Relaxed structures from a DFT study of an O vacancy near the interface of Al2O3 on Ga-terminated GaAs(001)

They can include metastable forms and reference structures, such as a clean host or a free molecule. Learned potentials proposed many of the starting structures, and made any amorphous part.

A reaction's end (Al56As48Ga56H3O94, charge +1), relaxed in r2SCAN:
257
Lattice="11.3358 0 0 0 11.3358 0 -0.0466 0.1965 31.2178" pbc="T T T"
Ga 8.662 8.698 0.175
Ga 2.569 8.817 0.245
Ga 8.164 2.741 0.274
O 1.744 4.097 0.275
Ga 5.793 5.493 0.344
Ga 0.124 11.246 0.326
Ga 5.27 0.466 0.509
Ga 2.865 2.901 1.003
As 9.82 4.281 1.389
As 1.266 7.14 1.481
As 7.069 7.253 1.494
As 4.107 10.041 1.71
As 9.898 10.044 1.753
As 1.34 1.319 1.917
As 6.975 1.445 1.885
As 4.377 4.428 1.975
Ga 8.464 5.72 2.919
Ga 11.222 2.946 2.991
Ga 2.695 5.824 3.042
Ga 5.611 8.585 3.004
Ga 11.3 8.514 3.056
Ga 8.452 0.023 3.205
Ga 5.708 2.943 3.339
Ga 2.786 11.328 3.296
As 1.334 4.32 4.449
As 9.857 7.097 4.446
As 9.856 1.535 4.509
As 4.171 7.2 4.463
As 7.004 9.929 4.533
As 4.21 1.479 4.614
As 7.146 4.407 4.571
As 1.331 9.898 4.583
Ga 11.266 0.066 5.907
Ga 2.742 2.914 5.932
Ga 11.274 5.713 5.898
Ga 5.598 5.77 5.888
Ga 8.448 8.501 5.903
Ga 5.629 0.042 5.978
Ga 8.483 2.92 5.969
Ga 2.793 8.545 5.968
As 1.349 1.46 7.348
As 4.201 4.327 7.314
As 1.363 7.116 7.341
As 9.861 9.956 7.309
As 7.053 1.484 7.355
As 9.892 4.311 7.375
As 7.018 7.13 7.355
As 4.202 9.963 7.377
Ga 5.602 2.892 8.741
Ga 2.796 5.724 8.744
Ga 11.284 8.548 8.739
Ga 8.47 11.377 8.732
Ga 11.275 2.867 8.771
Ga 8.433 5.698 8.763
Ga 5.624 8.554 8.778
Ga 2.772 11.374 8.765
As 1.384 4.291 10.128
As 4.214 1.444 10.157
As 9.861 1.433 10.193
As 7.018 4.282 10.199
As 4.194 7.143 10.192
As 9.859 7.126 10.155
As 1.361 9.944 10.196
As 7.072 9.969 10.156
Ga 2.764 2.855 11.517
Ga 11.302 5.699 11.52
Ga 8.406 2.816 11.606
Ga 5.616 5.735 11.598
Ga 2.783 8.54 11.639
Ga 8.463 8.545 11.577
Ga 5.66 11.366 11.56
Ga 11.285 11.359 11.611
As 9.909 4.247 12.913
As 4.155 4.266 12.92
As 1.389 1.464 12.979
As 1.326 7.076 13.019
As 7.023 7.192 13.02
As 9.884 9.911 13.042
As 4.257 9.992 12.999
As 7.005 1.397 13.087
Ga 8.528 5.713 14.234
Ga 2.877 0.122 14.383
Ga 11.247 2.814 14.374
Ga 5.51 2.892 14.378
Ga 2.733 5.597 14.365
Ga 0.057 8.595 14.475
Ga 5.565 8.567 14.509
Ga 8.445 11.254 14.479
As 7.071 4.335 15.553
As 9.933 1.327 15.837
As 4.143 6.968 15.751
As 9.83 7.076 15.842
As 1.722 9.869 15.757
As 1.328 4.157 15.878
As 4.11 1.62 15.964
As 7.017 9.929 16.043
Ga 8.29 2.777 16.869
Ga 5.697 5.646 17.043
Ga 0.346 11.354 17.005
Ga 5.779 0.386 17.222
Ga 11.211 5.576 17.151
Ga 8.059 8.01 17.255
Ga 2.839 8.037 17.494
Ga 2.394 2.696 17.601
O 7.006 1.743 17.872
H 5.019 4.616 18.015
O 6.634 7.047 17.952
O 1.302 1.224 18.207
O 8.756 3.669 18.402
O 0.019 10.24 18.482
O 4.378 8.457 18.591
O 4.737 11.261 18.701
H 9.769 8.883 18.766
O 11.22 5.1 18.904
O 9.16 8.125 18.865
O 2.786 3.909 18.986
Al 1.071 8.888 19.082
Al 7.531 2.426 19.488
Al 5.789 7.619 19.532
O 2.262 10.093 19.626
Al 1.087 0.134 19.669
Al 10.004 3.863 19.693
Al 4.051 9.781 19.775
Al 5.199 0.824 20.114
O 6.4 3.789 20.054
Al 4.359 4.088 20.063
Al 1.37 4.768 20.101
O 4.855 6.036 20.157
O 6.91 0.783 20.306
O 9.11 2.33 20.323
O 0.321 3.187 20.339
O 1.836 6.679 20.264
O 7.29 6.909 20.426
O 6.105 9.342 20.413
Al 8.801 7.727 20.632
O 0.056 8.587 20.56
O 4.339 2.274 20.687
O 10.876 11.337 20.748
Al 7.227 5.189 20.815
O 9.036 4.93 20.851
Al 3.442 6.696 21.046
O 1.837 1.012 21.077
O 3.906 8.425 21.113
O 8.767 9.41 21.135
Al 7.337 10.537 21.211
O 4.302 11.05 21.202
O 3.024 4.706 21.268
Al 9.725 1.167 21.387
Al 0.517 7.067 21.448
Al 10.463 9.808 21.536
O 0.293 5.288 21.642
Al 0.887 2.33 21.737
Al 3.402 1.217 21.839
O 9.892 7.157 22.019
O 8.537 0.294 22.233
Al 5.025 9.293 22.251
Al 9.97 5.267 22.401
O 6.737 5.216 22.523
O 10.754 1.896 22.64
O 6.471 10.34 22.846
O 2.148 2.834 22.878
O 3.52 6.587 22.913
O 1.031 7.679 23.04
O 6.038 7.889 23.035
Al 2.947 4.554 23.06
O 6.653 2.135 23.27
O 9.004 3.876 23.311
Al 5.379 6.209 23.342
O 10.781 9.736 23.279
O 3.976 0.887 23.473
Al 7.212 3.813 23.52
O 4.603 4.415 23.627
O 3.705 9.431 23.576
Al 7.65 0.374 23.771
Al 2.622 7.956 23.824
Al 10.63 7.648 23.852
Al 9.83 2.495 24.036
O 10.614 5.848 24.019
Al 7.135 8.886 24.095
O 1.486 0.729 24.296
Al 5.327 1.642 24.299
Al 0.373 10.704 24.464
Al 3.07 10.924 24.463
O 2 4.517 24.597
O 8.248 10.216 24.573
Al 1.537 2.623 24.655
O 8.777 7.837 24.672
O 8.752 1.42 24.851
O 11.151 3.126 24.979
O 1.754 9.706 25.003
O 5.281 6.316 25.09
O 6.415 0.519 25.219
O 6.802 4.24 25.162
Al 4.992 4.483 25.423
Al 10.879 4.849 25.413
O 4.665 2.676 25.531
O 2.322 7.223 25.498
Al 9.467 9.411 25.529
O 11.01 8.203 25.578
O 6.105 8.981 25.624
O 10.607 10.799 25.825
O 3.979 11.417 25.943
Al 2.24 5.508 26.066
O 9.386 5.159 26.33
Al 1.321 8.502 26.25
Al 7.791 1.169 26.437
O 2.026 2.34 26.401
Al 5.846 7.361 26.354
Al 5.644 10.546 26.388
Al 8.955 7.112 26.518
Al 3.699 1.75 26.625
Al 7.599 4.591 26.722
O 3.75 4.89 26.668
O 0.612 5.281 26.767
O 7.33 6.526 26.815
O 7.922 2.804 27.044
O 8.857 8.922 27.107
O 4.612 7.252 27.6
Al 10.546 11.115 27.559
O 6.689 11.504 27.619
O 9.082 0.707 27.803
Al 0.863 2.321 27.803
O 6.047 4.546 27.804
O 2.087 9.046 27.764
O 4.822 9.857 27.856
O 0.707 0.574 28.032
O 10.675 3.184 28.001
O 9.942 6.937 28.007
Al 10.404 5.196 28.116
O 4.348 1.686 28.237
Al 4.506 5.558 28.284
Al 9.013 2.672 28.437
Al 3.741 8.553 28.401
O 11.005 9.714 28.503
O 8.625 4.534 28.751
Al 9.652 8.566 28.78
Al 4.818 11.32 28.799
Al 1.42 10.367 28.934
O 1.863 2.855 29.147
O 3.018 5.412 29.122
Al 7.691 11.464 29.231
Al 6.947 4.863 29.302
O 3.016 11.304 29.317
Al 3.136 1.732 29.559
O 0.098 5.356 29.602
O 5.677 6.034 29.749
O 8.427 9.85 29.722
Al 1.714 4.595 29.819
O 8.283 1.856 29.88
O 3.515 8.491 30.078
O 6.011 11.452 30.096
H 10.764 0.947 30.408
O 9.786 7.734 30.48
O 1.163 10.132 30.712
O 6.902 4.218 30.932
O 3.951 1.975 31.076
Ga 10.853 6.268 31.156

A reaction's end (Al56As48Ga56H3O94, charge +1), relaxed in HSE06:
257
Lattice="11.3358 0 0 0 11.3358 0 -0.0466 0.1965 31.2178" pbc="T T T"
O 1.744 4.089 0.241
Ga 8.666 8.694 0.156
Ga 2.567 8.819 0.232
Ga 8.161 2.741 0.256
Ga 5.797 5.491 0.324
Ga 0.129 11.247 0.319
Ga 5.261 0.467 0.489
Ga 2.859 2.9 0.98
As 9.812 4.285 1.385
As 1.255 7.143 1.473
As 7.065 7.258 1.485
As 4.099 10.046 1.708
As 9.893 10.045 1.746
As 1.334 1.327 1.92
As 6.963 1.454 1.875
As 4.371 4.434 1.961
Ga 8.456 5.729 2.914
Ga 11.214 2.956 2.991
Ga 2.688 5.833 3.034
Ga 5.606 8.592 3
Ga 11.292 8.518 3.055
Ga 8.444 0.031 3.196
Ga 5.699 2.954 3.335
Ga 2.781 11.336 3.3
As 9.844 1.547 4.509
As 1.325 4.333 4.451
As 9.846 7.106 4.45
As 4.16 7.212 4.464
As 6.995 9.941 4.533
As 4.202 1.493 4.619
As 7.136 4.421 4.573
As 1.319 9.908 4.587
Ga 11.254 0.081 5.911
Ga 2.732 2.93 5.936
Ga 11.263 5.726 5.904
Ga 5.586 5.785 5.892
Ga 8.438 8.515 5.908
Ga 5.622 0.056 5.984
Ga 8.471 2.934 5.975
Ga 2.782 8.559 5.978
As 4.188 4.346 7.325
As 9.847 9.975 7.319
As 1.336 1.48 7.357
As 7.04 1.502 7.369
As 9.879 4.329 7.388
As 1.347 7.13 7.356
As 7.003 7.149 7.365
As 4.19 9.984 7.391
Ga 8.456 0.058 8.749
Ga 2.761 0.066 8.782
Ga 5.588 2.914 8.756
Ga 11.263 2.884 8.786
Ga 2.783 5.742 8.762
Ga 8.418 5.72 8.776
Ga 5.61 8.574 8.794
Ga 11.269 8.572 8.753
As 9.852 1.449 10.213
As 4.193 1.482 10.186
As 1.366 4.311 10.155
As 7.001 4.308 10.217
As 4.177 7.167 10.211
As 9.83 7.163 10.175
As 1.355 9.964 10.211
As 7.047 9.999 10.182
Ga 11.282 5.74 11.528
Ga 8.391 2.834 11.616
Ga 2.751 2.894 11.566
Ga 5.597 5.762 11.621
Ga 8.428 8.575 11.611
Ga 5.632 11.4 11.59
Ga 11.28 11.373 11.63
Ga 2.775 8.571 11.666
As 9.886 4.287 12.91
As 1.387 1.464 13.018
As 4.132 4.327 12.975
As 1.323 7.098 13.039
As 4.256 10.003 13.05
As 6.985 1.433 13.109
As 6.971 7.232 13.058
As 9.873 9.935 13.071
Ga 8.471 5.726 14.231
Ga 2.911 0.149 14.435
Ga 5.49 2.93 14.406
Ga 11.252 2.878 14.354
Ga 2.754 5.699 14.453
Ga 0.003 8.555 14.489
Ga 8.413 11.273 14.494
Ga 5.52 8.572 14.615
As 6.979 4.435 15.593
As 9.849 1.462 15.783
As 9.811 7.043 15.843
As 1.563 9.983 15.794
As 1.352 4.162 15.882
As 4.134 1.63 16.007
As 3.957 7.169 15.951
As 7.068 9.928 16.097
Ga 8.225 2.882 16.892
Ga 0.21 0.225 16.988
Ga 11.181 5.52 17.144
Ga 5.605 5.799 17.081
Ga 5.839 0.401 17.252
Ga 8.173 8.023 17.375
Ga 2.404 2.698 17.624
Ga 2.749 8.786 17.687
O 7.02 1.78 17.898
O 6.65 7.14 17.977
H 0.906 7.905 18.004
H 5.027 4.697 18.055
O 1.29 1.245 18.196
O 8.758 3.698 18.434
O 11.171 10.441 18.442
O 4.369 8.489 18.626
O 4.81 11.28 18.718
Al 11.059 8.756 18.843
O 11.224 5.083 18.896
O 9.412 8.026 18.872
O 2.809 3.906 18.99
O 2.365 10.032 19.22
Al 7.546 2.444 19.513
Al 5.806 7.64 19.561
Al 1.129 11.317 19.574
Al 10.021 3.87 19.714
Al 4.083 9.802 19.826
Al 5.212 0.843 20.14
O 6.403 3.802 20.067
Al 4.373 4.09 20.068
Al 1.383 4.777 20.115
O 4.888 6.076 20.189
O 1.864 6.639 20.244
O 6.923 0.791 20.338
O 9.13 2.322 20.321
O 0.342 3.193 20.347
O 7.326 6.927 20.419
O 6.077 9.341 20.445
Al 8.862 7.709 20.603
O -0.02 8.631 20.595
O 4.346 2.283 20.702
Al 7.236 5.209 20.818
O 10.902 11.3 20.785
O 9.042 4.932 20.86
O 1.861 0.913 20.999
Al 3.448 6.714 21.038
O 3.869 8.458 21.146
O 8.735 9.393 21.108
Al 7.329 10.529 21.221
O 4.285 11.066 21.198
O 3.058 4.694 21.266
Al 9.74 1.142 21.367
Al 0.566 7.099 21.406
O 0.292 5.325 21.611
Al 10.394 9.827 21.611
Al 0.898 2.23 21.669
Al 3.381 1.234 21.844
O 9.886 7.159 22.045
O 8.574 0.251 22.236
Al 5.038 9.27 22.277
Al 9.99 5.284 22.394
O 6.752 5.214 22.525
O 10.769 1.875 22.617
O 2.18 2.75 22.806
O 3.546 6.578 22.905
O 6.477 10.338 22.852
Al 2.986 4.5 23.032
O 1.056 7.697 23.007
O 6.052 7.88 23.046
O 6.677 2.121 23.273
O 9.021 3.873 23.31
Al 5.39 6.196 23.338
O 10.757 9.699 23.332
O 3.991 0.871 23.468
Al 7.229 3.807 23.516
O 4.63 4.398 23.62
O 3.728 9.414 23.596
Al 7.669 0.354 23.772
Al 10.657 7.637 23.834
Al 2.644 7.937 23.803
Al 9.84 2.477 24.006
O 10.647 5.838 24.013
Al 7.152 8.863 24.11
O 1.493 0.694 24.27
Al 5.345 1.622 24.293
O 2.028 4.448 24.548
Al 0.388 10.672 24.484
Al 3.088 10.908 24.456
Al 1.543 2.58 24.615
O 8.257 10.195 24.574
O 8.784 7.818 24.685
O 8.771 1.403 24.839
O 11.164 3.101 24.95
O 1.775 9.692 25.007
O 5.301 6.299 25.086
O 6.434 0.503 25.217
O 6.819 4.228 25.159
Al 5.013 4.467 25.418
Al 10.873 4.819 25.393
O 4.681 2.66 25.52
O 2.321 7.19 25.466
Al 9.492 9.388 25.515
O 11.03 8.186 25.566
O 6.12 8.962 25.631
O 10.618 10.782 25.833
O 3.999 11.405 25.931
Al 2.244 5.467 26.012
Al 1.34 8.473 26.233
O 9.394 5.143 26.32
Al 7.801 1.153 26.425
O 2.028 2.304 26.371
Al 5.857 7.341 26.353
Al 5.656 10.531 26.382
Al 8.963 7.101 26.509
Al 3.706 1.737 26.604
O 3.751 4.877 26.638
Al 7.61 4.577 26.72
O 0.627 5.241 26.726
O 7.342 6.511 26.821
O 7.923 2.785 27.032
O 8.883 8.909 27.1
O 4.613 7.243 27.589
Al 10.542 11.091 27.563
O 6.691 11.494 27.612
O 9.08 0.691 27.797
Al 0.861 2.302 27.775
O 6.04 4.535 27.782
O 2.089 9.026 27.75
O 4.828 9.846 27.848
O 0.7 0.56 28.026
O 10.673 3.168 27.983
O 9.954 6.918 27.991
Al 10.404 5.176 28.09
O 4.347 1.677 28.218
Al 4.499 5.546 28.259
Al 9.013 2.657 28.421
Al 3.744 8.546 28.391
O 11.013 9.7 28.51
O 8.612 4.519 28.718
Al 9.665 8.547 28.766
Al 4.824 11.316 28.777
Al 1.426 10.355 28.921
O 1.862 2.84 29.115
O 3.017 5.39 29.095
Al 7.692 11.457 29.218
Al 6.938 4.855 29.276
O 3.021 11.293 29.29
Al 3.132 1.717 29.533
O 0.092 5.338 29.58
O 5.669 6.018 29.73
O 8.427 9.845 29.713
Al 1.712 4.578 29.786
O 8.291 1.851 29.871
O 3.506 8.488 30.064
O 6.008 11.452 30.082
H 10.764 0.957 30.407
O 9.783 7.722 30.465
O 1.175 10.145 30.703
O 6.912 4.226 30.912
O 3.931 1.962 31.057
Ga 10.855 6.254 31.134

A reaction's end (Al56As48Ga56H3O94, charge +1), relaxed in HSE06:
257
Lattice="11.3358 0 0 0 11.3358 0 -0.0466 0.1965 31.2178" pbc="T T T"
O 1.765 4.101 0.23
Ga 8.671 8.692 0.16
Ga 2.567 8.821 0.238
Ga 8.167 2.74 0.26
Ga 5.8 5.49 0.327
Ga 0.131 11.255 0.32
Ga 5.265 0.47 0.493
Ga 2.867 2.907 0.98
As 9.813 4.289 1.39
As 1.255 7.148 1.477
As 7.064 7.263 1.482
As 4.098 10.054 1.709
As 9.893 10.055 1.743
As 1.336 1.339 1.917
As 6.964 1.461 1.878
As 4.373 4.441 1.966
Ga 8.457 5.741 2.919
Ga 11.218 2.967 2.999
Ga 2.692 5.844 3.041
Ga 5.608 8.603 3.003
Ga 11.294 8.531 3.057
Ga 8.448 0.041 3.2
Ga 5.702 2.964 3.341
Ga 2.783 11.35 3.302
As 9.844 1.562 4.511
As 1.326 4.351 4.456
As 9.845 7.124 4.451
As 4.161 7.228 4.466
As 6.995 9.957 4.534
As 4.201 1.508 4.62
As 7.136 4.437 4.575
As 1.319 9.924 4.587
Ga 11.257 0.101 5.915
Ga 2.734 2.949 5.943
Ga 5.588 5.804 5.897
Ga 11.265 5.751 5.91
Ga 8.44 8.535 5.914
Ga 5.623 0.076 5.989
Ga 8.474 2.954 5.98
Ga 2.783 8.579 5.981
As 4.187 4.37 7.328
As 9.847 10 7.321
As 1.335 1.503 7.359
As 7.038 1.528 7.371
As 9.88 4.354 7.388
As 1.345 7.161 7.362
As 7.002 7.172 7.367
As 4.187 10.009 7.391
Ga 2.761 0.093 8.788
Ga 8.459 0.088 8.752
Ga 5.59 2.944 8.763
Ga 11.264 2.913 8.789
Ga 8.422 5.749 8.78
Ga 2.78 5.767 8.766
Ga 5.606 8.599 8.795
Ga 11.273 8.61 8.766
As 4.187 1.516 10.188
As 9.85 1.485 10.214
As 1.363 4.338 10.159
As 7.006 4.339 10.22
As 4.168 7.198 10.21
As 9.838 7.192 10.174
As 1.35 10.015 10.23
As 7.044 10.028 10.175
Ga 11.285 5.769 11.54
Ga 5.633 0.099 11.582
Ga 2.746 2.925 11.579
Ga 8.398 2.872 11.627
Ga 5.596 5.797 11.615
Ga 8.438 8.614 11.6
Ga 11.284 0.109 11.658
Ga 2.76 8.597 11.671
As 9.888 4.321 12.927
As 4.134 4.363 12.969
As 6.986 7.261 13.035
As 4.247 10.043 13.031
As 6.983 1.465 13.104
As 1.365 1.557 13.075
As 1.316 7.128 13.05
As 9.873 9.983 13.056
Ga 8.482 5.773 14.24
Ga 2.892 0.179 14.419
Ga 5.476 2.953 14.398
Ga 11.276 3.029 14.469
Ga 2.731 5.691 14.459
Ga 11.261 8.547 14.489
Ga 8.426 11.323 14.486
Ga 5.562 8.631 14.561
As 6.986 4.441 15.577
As 9.864 1.5 15.799
As 1.542 9.98 15.753
As 9.82 7.031 15.856
As 4.03 7.186 15.866
As 4.1 1.659 15.996
As 1.304 4.398 16.025
As 7.068 9.972 16.078
Ga 8.219 2.899 16.894
Ga 0.201 0.202 16.981
Ga 5.621 5.801 17.052
Ga 5.814 0.422 17.22
Ga 8.163 8.033 17.316
Ga 0.219 6.177 17.48
Ga 2.877 8.776 17.526
Ga 2.348 2.734 17.585
O 6.988 1.79 17.891
H 4.984 4.736 18.046
O 6.666 7.126 17.967
O 1.281 1.221 18.196
O 11.208 10.346 18.407
O 8.697 3.686 18.471
O 4.4 8.451 18.619
Al 11.045 8.64 18.746
O 4.809 11.252 18.699
O 9.348 8.038 18.868
O 2.784 3.858 19.044
O 11.288 5.014 18.959
O 2.386 9.972 19.184
H 1.814 7.233 19.437
Al 7.545 2.436 19.498
Al 5.836 7.616 19.541
Al 1.147 11.253 19.536
Al 10.016 3.845 19.686
Al 4.091 9.773 19.796
Al 5.222 0.821 20.111
O 6.386 3.783 20.084
Al 4.384 4.07 20.065
Al 1.352 4.595 20.134
O 4.898 6.049 20.198
O 1.895 6.696 20.247
O 6.927 0.765 20.325
O 9.126 2.299 20.321
O 0.314 3.097 20.415
O 7.327 6.888 20.428
O 6.092 9.307 20.447
O -0.014 8.575 20.539
Al 8.848 7.697 20.584
O 4.343 2.256 20.7
O 10.899 11.276 20.748
Al 7.252 5.175 20.827
O 9.062 4.9 20.87
O 1.877 0.824 21.013
Al 3.528 6.686 21.114
O 3.872 8.432 21.139
O 8.742 9.364 21.132
Al 7.334 10.509 21.218
O 4.313 11.029 21.182
O 3.028 4.741 21.272
Al 9.732 1.111 21.354
Al 0.469 7.087 21.459
O 0.351 5.31 21.611
Al 10.415 9.796 21.571
Al 0.893 2.106 21.706
Al 3.405 1.177 21.826
O 9.917 7.123 22.023
O 8.562 0.235 22.229
Al 5.045 9.256 22.261
Al 10.013 5.229 22.391
O 6.771 5.188 22.537
O 10.763 1.779 22.648
O 2.17 2.727 22.801
O 3.56 6.583 22.939
O 6.479 10.314 22.854
Al 2.973 4.464 23.04
O 1.056 7.675 23.013
O 6.057 7.858 23.043
O 6.681 2.099 23.275
O 9.043 3.83 23.308
O 10.774 9.679 23.298
Al 5.412 6.174 23.357
O 3.998 0.847 23.458
Al 7.249 3.777 23.522
O 4.624 4.388 23.614
O 3.735 9.404 23.585
Al 7.67 0.334 23.77
Al 2.638 7.943 23.825
Al 10.641 7.615 23.858
Al 9.847 2.43 24.016
O 10.654 5.809 24.003
Al 7.146 8.856 24.1
O 1.503 0.668 24.267
Al 5.348 1.599 24.29
Al 0.391 10.646 24.464
Al 3.095 10.89 24.451
Al 1.546 2.557 24.621
O 2.024 4.425 24.553
O 8.264 10.174 24.568
O 8.802 7.798 24.676
O 8.766 1.376 24.848
O 11.167 3.074 24.95
O 1.78 9.655 24.986
O 5.316 6.276 25.097
O 6.433 0.479 25.216
O 6.826 4.205 25.158
Al 5.019 4.445 25.419
Al 10.874 4.792 25.393
O 4.678 2.64 25.51
O 2.319 7.173 25.477
Al 9.489 9.375 25.521
O 11.033 8.171 25.571
O 6.125 8.947 25.629
O 10.628 10.762 25.822
O 3.998 11.387 25.927
Al 2.244 5.449 26.021
Al 1.34 8.459 26.243
O 9.396 5.131 26.313
Al 7.8 1.134 26.43
O 2.03 2.285 26.372
Al 5.865 7.328 26.358
Al 5.658 10.515 26.386
Al 8.968 7.084 26.514
Al 3.708 1.718 26.604
O 3.755 4.855 26.631
Al 7.613 4.561 26.725
O 0.625 5.22 26.725
O 7.348 6.497 26.824
O 7.922 2.768 27.031
O 8.879 8.891 27.099
O 4.616 7.235 27.586
Al 10.549 11.081 27.556
O 6.698 11.477 27.611
O 2.094 9.022 27.748
O 9.088 0.679 27.792
Al 0.863 2.293 27.778
O 6.036 4.523 27.775
O 4.829 9.836 27.85
O 0.704 0.55 28.022
O 10.673 3.157 27.982
O 9.959 6.906 27.992
Al 10.402 5.163 28.094
O 4.352 1.663 28.216
Al 4.493 5.537 28.253
Al 9.013 2.643 28.42
Al 3.744 8.534 28.394
O 11.016 9.687 28.499
O 8.604 4.509 28.704
Al 9.666 8.538 28.771
Al 4.821 11.302 28.786
Al 1.427 10.348 28.925
O 1.869 2.838 29.11
O 2.986 5.411 29.053
Al 7.693 11.447 29.223
Al 6.93 4.843 29.274
O 3.02 11.29 29.292
Al 3.136 1.715 29.534
O 0.084 5.326 29.583
O 5.651 5.995 29.727
O 8.431 9.837 29.71
Al 1.71 4.581 29.777
O 8.291 1.842 29.87
O 3.504 8.49 30.065
O 6.01 11.444 30.084
H 10.774 0.961 30.398
O 9.786 7.717 30.465
O 1.172 10.143 30.703
O 6.92 4.226 30.911
O 3.94 1.967 31.052
Ga 10.858 6.25 31.141
